Relaxed structures from a DFT study of Mg on Rh's site at the coherent twin boundary on (111) in Rh (Fm-3m)

They can include metastable forms and reference structures, such as a clean host or a free molecule. Learned potentials proposed many of the starting structures, and made any amorphous part.

A guest at one site (MgRh191), relaxed in r2SCAN:
192
Lattice="8.0634 -4.6554 0 0 9.3109 0 0 0 35.1183" pbc="T T T"
Rh 4.032 -2.328 -0.002
Rh 6.716 -2.321 -0.002
Mg 0 0 -0.002
Rh 2.695 0 -0.002
Rh 5.376 0 -0.002
Rh 1.348 2.334 -0.002
Rh 4.032 2.328 -0.002
Rh 6.716 2.321 -0.002
Rh 0 4.655 -0.002
Rh 2.688 4.655 -0.002
Rh 5.368 4.655 -0.002
Rh 1.348 6.977 -0.002
Rh 5.386 -3.109 2.186
Rh 1.352 -0.781 2.212
Rh 4.033 -0.78 2.194
Rh 6.722 -0.773 2.194
Rh 2.678 1.546 2.186
Rh 0 1.561 2.212
Rh 5.372 1.553 2.194
Rh 1.341 3.882 2.194
Rh 4.031 3.876 2.194
Rh 6.711 3.875 2.212
Rh 0 6.219 2.186
Rh 2.691 6.208 2.194
Rh 6.72 -3.88 4.393
Rh 2.696 -1.556 4.407
Rh 5.381 -1.553 4.391
Rh 1.343 0.775 4.393
Rh 4.028 0.772 4.391
Rh 6.718 0.781 4.391
Rh 0 3.113 4.407
Rh 2.682 3.103 4.391
Rh 5.368 3.099 4.407
Rh 1.346 5.437 4.391
Rh 4.035 5.427 4.391
Rh 0 7.76 4.393
Rh 4.031 -2.327 6.576
Rh 6.718 -2.328 6.584
Rh 0 0 6.577
Rh 2.688 0.001 6.584
Rh 5.376 0 6.581
Rh 1.345 2.327 6.584
Rh 4.033 2.328 6.576
Rh 6.721 2.327 6.584
Rh 0 4.654 6.576
Rh 2.688 4.655 6.581
Rh 5.376 4.657 6.584
Rh 1.343 6.982 6.584
Rh 5.376 -3.104 8.779
Rh 1.343 -0.776 8.78
Rh 4.032 -0.776 8.781
Rh 6.719 -0.776 8.781
Rh 0 1.551 8.78
Rh 2.687 1.552 8.779
Rh 5.376 1.552 8.781
Rh 1.344 3.88 8.781
Rh 4.032 3.88 8.781
Rh 6.72 3.88 8.78
Rh 0 6.208 8.779
Rh 2.688 6.207 8.781
Rh 4.032 -2.328 10.979
Rh 6.72 -2.327 10.98
Rh 0 0 10.979
Rh 2.688 0 10.98
Rh 5.376 0 10.978
Rh 1.344 2.328 10.98
Rh 4.032 2.328 10.979
Rh 6.719 2.328 10.98
Rh 0 4.655 10.979
Rh 2.688 4.655 10.978
Rh 5.375 4.655 10.98
Rh 1.344 6.983 10.98
Rh 6.719 -3.88 13.166
Rh 2.688 -1.552 13.167
Rh 5.375 -1.552 13.166
Rh 1.344 0.776 13.166
Rh 4.032 0.776 13.166
Rh 6.719 0.776 13.166
Rh 0 3.104 13.167
Rh 2.688 3.104 13.166
Rh 5.376 3.104 13.167
Rh 1.344 5.431 13.166
Rh 4.032 5.431 13.166
Rh 0 7.759 13.166
Rh 5.376 -3.104 15.362
Rh 1.344 -0.776 15.362
Rh 4.032 -0.776 15.362
Rh 6.72 -0.776 15.362
Rh 0 1.552 15.362
Rh 2.688 1.552 15.362
Rh 5.375 1.552 15.362
Rh 1.344 3.88 15.362
Rh 4.032 3.879 15.362
Rh 6.719 3.879 15.362
Rh 0 6.208 15.362
Rh 2.688 6.207 15.362
Rh 4.032 -2.328 17.557
Rh 6.72 -2.328 17.557
Rh 0 0 17.557
Rh 2.688 0 17.557
Rh 5.376 0 17.557
Rh 1.344 2.328 17.557
Rh 4.032 2.328 17.557
Rh 6.72 2.328 17.557
Rh 0 4.655 17.557
Rh 2.688 4.655 17.557
Rh 5.376 4.655 17.557
Rh 1.344 6.983 17.557
Rh 6.719 -3.879 19.752
Rh 2.688 -1.552 19.751
Rh 5.375 -1.552 19.752
Rh 1.344 0.776 19.752
Rh 4.032 0.776 19.752
Rh 6.72 0.776 19.752
Rh 0 3.103 19.751
Rh 2.688 3.103 19.752
Rh 5.376 3.104 19.751
Rh 1.344 5.431 19.752
Rh 4.032 5.432 19.752
Rh 0 7.759 19.752
Rh 5.376 -3.104 21.947
Rh 1.344 -0.776 21.947
Rh 4.032 -0.776 21.947
Rh 6.719 -0.776 21.947
Rh 0 1.552 21.947
Rh 2.688 1.552 21.947
Rh 5.375 1.552 21.947
Rh 1.344 3.88 21.947
Rh 4.032 3.879 21.947
Rh 6.719 3.88 21.947
Rh 0 6.207 21.947
Rh 2.688 6.207 21.947
Rh 4.032 -2.328 24.134
Rh 6.719 -2.328 24.133
Rh 0 0 24.134
Rh 2.688 0 24.133
Rh 5.376 0 24.135
Rh 1.344 2.328 24.133
Rh 4.032 2.328 24.134
Rh 6.72 2.327 24.133
Rh 0 4.656 24.134
Rh 2.688 4.655 24.135
Rh 5.375 4.656 24.133
Rh 1.344 6.983 24.133
Rh 6.72 -3.88 26.334
Rh 2.687 -1.552 26.335
Rh 5.376 -1.552 26.333
Rh 1.343 0.776 26.334
Rh 4.032 0.776 26.333
Rh 6.719 0.776 26.333
Rh 0 3.103 26.335
Rh 2.688 3.104 26.333
Rh 5.376 3.104 26.335
Rh 1.344 5.431 26.333
Rh 4.032 5.431 26.333
Rh 0 7.76 26.334
Rh 4.033 -2.328 28.538
Rh 6.721 -2.327 28.529
Rh 0 0 28.536
Rh 2.688 -0.001 28.529
Rh 5.376 0 28.533
Rh 1.343 2.328 28.529
Rh 4.031 2.327 28.538
Rh 6.718 2.328 28.529
Rh 0 4.657 28.538
Rh 2.688 4.655 28.533
Rh 5.376 4.654 28.529
Rh 1.345 6.984 28.529
Rh 5.368 -3.099 30.706
Rh 1.343 -0.775 30.72
Rh 4.028 -0.772 30.723
Rh 6.718 -0.781 30.723
Rh 0 1.551 30.72
Rh 2.696 1.556 30.706
Rh 5.381 1.553 30.723
Rh 1.346 3.874 30.723
Rh 4.035 3.884 30.723
Rh 6.72 3.88 30.72
Rh 0 6.198 30.706
Rh 2.682 6.208 30.723
Rh 6.711 -3.875 32.902
Rh 5.372 -1.553 32.919
Rh 2.678 -1.546 32.928
Rh 1.352 0.781 32.902
Rh 4.033 0.78 32.919
Rh 6.722 0.773 32.919
Rh 0 3.092 32.928
Rh 2.691 3.102 32.919
Rh 5.386 3.109 32.928
Rh 1.341 5.429 32.919
Rh 4.031 5.435 32.919
Rh 0 7.749 32.902
